Relaxed surfaces of NdPt3 (Pm-3m)

Miller indices refer to the conventional cell with roughly a = 4.1 Å. A slab's termination, or an adsorbate's site, needn't be the most stable one. Unless it was free, the lattice is the bulk crystal's, which may come from another functional.

A (111) slab (7 Nd and 21 Pt atoms), relaxed in LDA:
28
Lattice="5.8076 0 0 2.9038 5.0295 0 0 0 29.7456" pbc="T T F"
Nd 0 0 7.545
Pt 2.904 0.014 7.869
Pt 1.464 2.508 7.869
Pt 4.343 2.508 7.869
Pt 1.418 0.819 10.12
Pt 4.39 0.819 10.12
Pt 2.904 3.393 10.12
Nd 5.808 3.353 10.166
Nd 2.904 1.677 12.491
Pt 5.808 1.67 12.514
Pt 4.35 4.195 12.514
Pt 7.265 4.195 12.514
Nd 0 0 14.873
Pt 2.904 0 14.873
Pt 1.452 2.515 14.873
Pt 4.356 2.515 14.873
Pt 1.446 0.835 17.232
Pt 4.362 0.835 17.232
Pt 2.904 3.36 17.232
Nd 5.808 3.353 17.255
Pt 5.808 1.637 19.626
Nd 2.904 1.677 19.579
Pt 4.321 4.211 19.626
Pt 7.294 4.211 19.626
Pt 4.368 2.522 21.876
Pt 7.247 2.522 21.876
Pt 5.808 5.015 21.876
Nd 0 0 22.2

A (210) slab (14 Nd and 42 Pt atoms), relaxed in LDA:
56
Lattice="8.2131 0 0 0 9.1826 0 0 0 28.3756" pbc="T T F"
Pt 8.14 3.099 7.968
Pt 1.636 1.255 8.563
Pt 6.432 1.255 8.562
Nd 4.034 5.485 8.604
Nd 8.14 5.822 8.563
Pt 2.765 8.24 9.168
Pt 5.303 8.24 9.169
Pt 1.965 3.756 9.527
Pt 6.102 3.756 9.527
Pt 8.14 8.419 9.576
Nd 4.034 1.71 10.183
Pt 1.928 6.256 10.533
Pt 6.139 6.256 10.533
Nd 8.14 1.918 10.685
Pt 4.034 4.496 11.309
Pt 8.14 4.653 11.446
Pt 1.93 0.035 11.545
Pt 6.137 0.035 11.545
Nd 4.034 7.367 12.182
Pt 2.084 2.761 12.345
Pt 5.983 2.761 12.345
Nd 8.14 7.336 12.409
Pt 4.034 0.932 13.177
Pt 2.012 5.5 13.259
Pt 6.055 5.5 13.26
Pt 8.14 0.898 13.399
Nd 4.034 3.676 14.217
Nd 8.14 3.67 14.158
Pt 1.98 8.265 14.188
Pt 6.087 8.264 14.188
Pt 4.034 6.449 14.977
Pt 1.948 1.846 15.116
Pt 6.119 1.846 15.116
Pt 8.14 6.414 15.198
Nd 4.034 0.01 15.967
Pt 1.877 4.585 16.031
Pt 6.19 4.585 16.031
Nd 8.14 9.162 16.194
Pt 2.03 7.311 16.83
Pt 6.037 7.311 16.83
Pt 4.034 2.693 16.93
Pt 8.14 2.85 17.067
Nd 4.033 5.428 17.691
Pt 2.032 1.09 17.842
Pt 6.035 1.09 17.843
Nd 8.14 5.636 18.193
Pt 1.996 3.59 18.849
Pt 6.072 3.59 18.849
Pt 4.034 8.11 18.799
Pt 1.196 8.289 19.207
Pt 6.872 8.289 19.207
Nd 4.034 1.524 19.812
Nd 8.14 1.861 19.772
Pt 2.325 6.091 19.813
Pt 5.742 6.091 19.813
Pt 4.034 4.248 20.408

A (211) slab (14 Nd and 42 Pt atoms), relaxed in LDA with the first 20 atoms held:
56
Lattice="7.1128 0 0 0 11.6151 0 0 0 27.2555" pbc="T T F"
Pt 4.742 1.452 11.951
Pt 4.742 4.356 11.951
Pt 4.742 7.259 11.951
Pt 4.742 10.163 11.951
Pt 0 0 12.79
Nd 0 2.904 12.79
Pt 0 5.808 12.79
Nd 0 8.711 12.79
Pt 2.371 1.452 13.628
Pt 2.371 4.356 13.628
Pt 2.371 7.259 13.628
Pt 2.371 10.163 13.628
Nd 4.742 0 14.466
Pt 4.742 2.904 14.466
Nd 4.742 5.808 14.466
Pt 4.742 8.711 14.466
Pt 0 1.452 15.304
Pt 0 4.356 15.304
Pt 0 7.259 15.304
Pt 0 10.163 15.304
Nd 0.208 11.486 7.851
Pt 2.899 10.664 8.053
Pt 2.638 6.38 8.31
Pt 2.393 1.497 8.668
Pt 1.859 4.006 8.748
Pt 1.576 8.641 8.841
Nd 4.726 3.045 9.295
Nd 4.631 8.707 9.299
Pt 4.891 0.125 9.407
Pt 4.839 5.875 9.516
Pt 0.017 1.554 10.174
Pt 6.98 4.46 10.306
Pt 7.023 7.227 10.276
Pt 6.979 10.173 10.275
Nd 2.368 11.548 11.024
Nd 2.353 5.812 11.056
Pt 2.42 2.864 11.164
Pt 2.447 8.701 11.283
Pt 2.291 5.792 15.976
Pt 2.325 11.576 16.088
Nd 2.389 2.907 16.194
Nd 2.376 8.639 16.234
Pt 4.879 1.565 16.945
Pt 4.834 4.325 16.988
Pt 4.881 7.271 16.986
Pt 4.728 10.263 17.072
Pt 7.024 2.98 17.742
Pt 6.967 8.836 17.847
Nd 0.018 0.143 17.951
Nd 0.113 5.805 17.966
Pt 3.168 5.748 18.413
Pt 2.891 1.108 18.505
Pt 2.351 10.215 18.583
Pt 2.118 3.481 18.942
Pt 1.848 7.768 19.203
Nd 4.536 8.597 19.404
